Relaxed structures from a DFT study of PH2 adsorbed on Si-terminated Mo3Si(110)

They can include metastable forms and reference structures, such as a clean host or a free molecule. Learned potentials proposed many of the starting structures, and made any amorphous part.

A slab (H2Mo48PSi24), relaxed in rev-vdW-DF2 with the first 32 atoms held:
75
Lattice="11.9807 0 0 -3.9936 11.2955 0 0 0 22.5" pbc="T T F"
Si 5.99 0 6
Si 9.984 1.412 6
Si 1.997 2.824 6
Si 5.99 4.236 6
Si -1.997 5.648 6
Si 1.997 7.06 6
Si 5.99 8.472 6
Si -1.997 9.884 6
Mo 0.499 0.706 6.865
Mo 3.494 0.706 6.865
Mo -0.499 3.53 6.865
Mo 8.486 3.53 6.865
Mo 4.493 6.354 6.865
Mo 7.488 6.354 6.865
Mo 0.499 9.178 6.865
Mo 3.494 9.178 6.865
Mo 7.987 0.706 7.729
Mo 5.99 2.118 7.729
Mo 3.994 3.53 7.729
Mo 1.997 4.942 7.729
Mo 0 6.354 7.729
Mo -1.997 7.766 7.729
Mo 7.987 9.178 7.729
Mo 5.99 10.589 7.729
Mo 1.498 2.118 8.594
Mo 10.483 2.118 8.594
Mo 6.489 4.942 8.594
Mo 9.485 4.942 8.594
Mo 2.496 7.766 8.594
Mo 5.491 7.766 8.594
Mo -1.498 10.589 8.594
Mo 1.498 10.589 8.594
Si 0.014 0.012 9.445
Si 3.987 1.406 9.431
Si 7.995 2.837 9.432
Si -0.005 4.221 9.438
Si 4 5.66 9.437
Si 7.986 7.061 9.443
Si 0.007 8.477 9.441
Si 3.981 9.873 9.434
Mo 9.421 0.624 10.316
Mo 6.551 0.796 10.319
Mo 5.43 3.448 10.32
Mo 2.557 3.611 10.319
Mo 1.429 6.281 10.322
Mo -1.436 6.418 10.302
Mo 6.541 9.267 10.307
Mo -2.524 9.103 10.358
Mo 0.013 10.613 11.135
Mo 2.009 0.727 11.162
Mo -0.004 2.117 11.161
Mo 9.978 3.529 11.159
Mo 7.984 4.933 11.157
Mo 5.985 6.35 11.156
Mo 3.994 7.768 11.161
Mo 2.002 9.188 11.158
Mo 8.41 7.651 12.039
Mo 4.448 2.06 12.111
Mo 7.534 2.186 12.103
Mo 0.44 4.866 12.095
Mo 3.538 5.008 12.108
Mo -0.384 7.874 12.123
Mo 4.448 10.528 12.103
Mo 7.509 10.65 12.101
Si 6.031 0.066 12.688
Si 9.936 1.351 12.689
Si 2.037 2.899 12.692
Si 5.942 4.172 12.69
Si -1.935 5.736 12.687
Si 1.958 6.99 12.696
Si 6.037 8.534 12.683
Si -2.079 9.934 12.755
P -0.859 8.91 14.338
H 0.019 9.793 15.034
H -1.666 8.403 15.393

A slab (H2Mo48PSi24), relaxed in rev-vdW-DF2 with the first 32 atoms held:
75
Lattice="11.9807 0 0 -3.9936 11.2955 0 0 0 22.5" pbc="T T F"
Si 5.99 0 6
Si 9.984 1.412 6
Si 1.997 2.824 6
Si 5.99 4.236 6
Si -1.997 5.648 6
Si 1.997 7.06 6
Si 5.99 8.472 6
Si -1.997 9.884 6
Mo 0.499 0.706 6.865
Mo 3.494 0.706 6.865
Mo -0.499 3.53 6.865
Mo 8.486 3.53 6.865
Mo 4.493 6.354 6.865
Mo 7.488 6.354 6.865
Mo 0.499 9.178 6.865
Mo 3.494 9.178 6.865
Mo 7.987 0.706 7.729
Mo 5.99 2.118 7.729
Mo 3.994 3.53 7.729
Mo 1.997 4.942 7.729
Mo 0 6.354 7.729
Mo -1.997 7.766 7.729
Mo 7.987 9.178 7.729
Mo 5.99 10.589 7.729
Mo 1.498 2.118 8.594
Mo 10.483 2.118 8.594
Mo 6.489 4.942 8.594
Mo 9.485 4.942 8.594
Mo 2.496 7.766 8.594
Mo 5.491 7.766 8.594
Mo -1.498 10.589 8.594
Mo 1.498 10.589 8.594
Si 0.006 0.008 9.432
Si 3.975 1.403 9.433
Si 7.994 2.834 9.436
Si -0.002 4.216 9.433
Si 3.996 5.652 9.42
Si 7.976 7.046 9.437
Si 0.007 8.481 9.436
Si 3.985 9.868 9.437
Mo 9.426 0.618 10.319
Mo 6.55 0.79 10.317
Mo 5.429 3.459 10.313
Mo 1.451 6.272 10.313
Mo -1.438 6.439 10.316
Mo -2.559 9.092 10.319
Mo 6.549 9.261 10.322
Mo 2.565 3.627 10.37
Mo 1.988 0.682 11.156
Mo -0.019 2.102 11.156
Mo 9.972 3.523 11.158
Mo 7.986 4.942 11.154
Mo 5.984 6.347 11.164
Mo 3.989 7.758 11.164
Mo 1.997 9.177 11.154
Mo -0.003 10.576 11.158
Mo 0.419 4.875 12.05
Mo 4.456 2.021 12.05
Mo 7.526 2.176 12.113
Mo 8.435 7.697 12.106
Mo -0.457 7.821 12.113
Mo 4.445 10.518 12.106
Mo 7.53 10.649 12.111
Mo 3.599 5.09 12.214
Si 6.037 0.052 12.686
Si 9.924 1.338 12.692
Si 1.982 2.802 12.689
Si 5.967 4.16 12.691
Si -1.964 5.709 12.686
Si 1.934 7.013 12.691
Si 6.033 8.532 12.689
Si -2.046 9.802 12.692
P 2.909 4.114 14.335
H 3.709 3.355 15.238
H 1.926 4.614 15.237

A slab (H2Mo48PSi24), relaxed in rev-vdW-DF2 with the first 32 atoms held:
75
Lattice="11.9807 0 0 -3.9936 11.2955 0 0 0 22.5" pbc="T T F"
Si 5.99 0 6
Si 9.984 1.412 6
Si 1.997 2.824 6
Si 5.99 4.236 6
Si -1.997 5.648 6
Si 1.997 7.06 6
Si 5.99 8.472 6
Si -1.997 9.884 6
Mo 0.499 0.706 6.865
Mo 3.494 0.706 6.865
Mo -0.499 3.53 6.865
Mo 8.486 3.53 6.865
Mo 4.493 6.354 6.865
Mo 7.488 6.354 6.865
Mo 0.499 9.178 6.865
Mo 3.494 9.178 6.865
Mo 7.987 0.706 7.729
Mo 5.99 2.118 7.729
Mo 3.994 3.53 7.729
Mo 1.997 4.942 7.729
Mo 0 6.354 7.729
Mo -1.997 7.766 7.729
Mo 7.987 9.178 7.729
Mo 5.99 10.589 7.729
Mo 1.498 2.118 8.594
Mo 10.483 2.118 8.594
Mo 6.489 4.942 8.594
Mo 9.485 4.942 8.594
Mo 2.496 7.766 8.594
Mo 5.491 7.766 8.594
Mo -1.498 10.589 8.594
Mo 1.498 10.589 8.594
Si 0.009 0.004 9.438
Si 3.993 1.404 9.422
Si 7.988 2.831 9.422
Si -0.009 4.232 9.438
Si 3.999 5.671 9.445
Si 7.985 7.047 9.443
Si 0.003 8.484 9.443
Si 3.988 9.86 9.446
Mo 9.427 0.607 10.312
Mo 6.553 0.787 10.317
Mo 5.428 3.449 10.317
Mo 2.554 3.629 10.312
Mo 1.413 6.297 10.326
Mo -1.449 6.455 10.322
Mo -2.544 9.076 10.322
Mo 6.574 9.234 10.326
Mo 2.012 0.742 11.123
Mo 9.969 3.493 11.123
Mo 7.976 4.936 11.148
Mo 0.011 10.595 11.148
Mo 0 2.118 11.155
Mo 5.993 6.359 11.182
Mo 3.994 7.766 11.175
Mo 1.994 9.173 11.182
Mo 4.448 2.055 12.099
Mo 7.533 2.18 12.099
Mo 0.441 4.869 12.101
Mo 3.528 5.014 12.111
Mo 4.46 10.517 12.112
Mo 7.546 10.662 12.101
Mo 8.483 7.641 12.234
Mo -0.496 7.89 12.235
Si -1.954 5.584 12.634
Si -2.04 9.947 12.634
Si 6.039 0.064 12.688
Si 9.938 1.341 12.683
Si 2.043 2.894 12.683
Si 5.942 4.171 12.688
Si 1.923 6.996 12.716
Si 6.065 8.535 12.716
P -1.997 7.766 14.248
H -1.798 6.696 15.184
H -2.197 8.835 15.184

A slab (H2Mo48PSi24), relaxed in rev-vdW-DF2 with the first 32 atoms held:
75
Lattice="11.9807 0 0 -3.9936 11.2955 0 0 0 22.5" pbc="T T F"
Si 5.99 0 6
Si 9.984 1.412 6
Si 1.997 2.824 6
Si 5.99 4.236 6
Si -1.997 5.648 6
Si 1.997 7.06 6
Si 5.99 8.472 6
Si -1.997 9.884 6
Mo 0.499 0.706 6.865
Mo 3.494 0.706 6.865
Mo -0.499 3.53 6.865
Mo 8.486 3.53 6.865
Mo 4.493 6.354 6.865
Mo 7.488 6.354 6.865
Mo 0.499 9.178 6.865
Mo 3.494 9.178 6.865
Mo 7.987 0.706 7.729
Mo 5.99 2.118 7.729
Mo 3.994 3.53 7.729
Mo 1.997 4.942 7.729
Mo 0 6.354 7.729
Mo -1.997 7.766 7.729
Mo 7.987 9.178 7.729
Mo 5.99 10.589 7.729
Mo 1.498 2.118 8.594
Mo 10.483 2.118 8.594
Mo 6.489 4.942 8.594
Mo 9.485 4.942 8.594
Mo 2.496 7.766 8.594
Mo 5.491 7.766 8.594
Mo -1.498 10.589 8.594
Mo 1.498 10.589 8.594
Si 3.982 1.41 9.443
Si 7.988 2.833 9.435
Si 0.002 4.217 9.44
Si 3.998 5.645 9.426
Si 7.981 7.055 9.42
Si 0.014 8.482 9.44
Si 3.975 9.87 9.443
Si -3.991 11.293 9.42
Mo 9.415 0.615 10.315
Mo 6.516 0.805 10.327
Mo 5.422 3.454 10.321
Mo 1.468 6.257 10.321
Mo -1.426 6.44 10.316
Mo -2.556 9.089 10.316
Mo 6.545 9.261 10.319
Mo 2.573 3.6 10.381
Mo 1.978 0.671 11.144
Mo -0.056 2.074 11.128
Mo 8.008 4.967 11.128
Mo 5.994 6.364 11.145
Mo 9.974 3.529 11.151
Mo 3.987 7.76 11.17
Mo 1.993 9.174 11.166
Mo -0.007 10.584 11.17
Mo 7.545 2.208 12.094
Mo 0.42 4.869 12.07
Mo 8.436 7.696 12.1
Mo -0.446 7.824 12.114
Mo 4.432 10.526 12.111
Mo 7.521 10.644 12.108
Mo 4.408 2.026 12.209
Mo 3.636 5.049 12.216
Si 6.035 0.068 12.705
Si 9.913 1.335 12.692
Si 1.832 2.755 12.678
Si 6.052 4.202 12.657
Si -1.955 5.716 12.69
Si 1.946 6.987 12.705
Si 6.029 8.535 12.687
Si -2.049 9.805 12.69
P 3.41 3.497 14.046
H 4.471 2.246 14.079
H 3.217 3.312 15.449
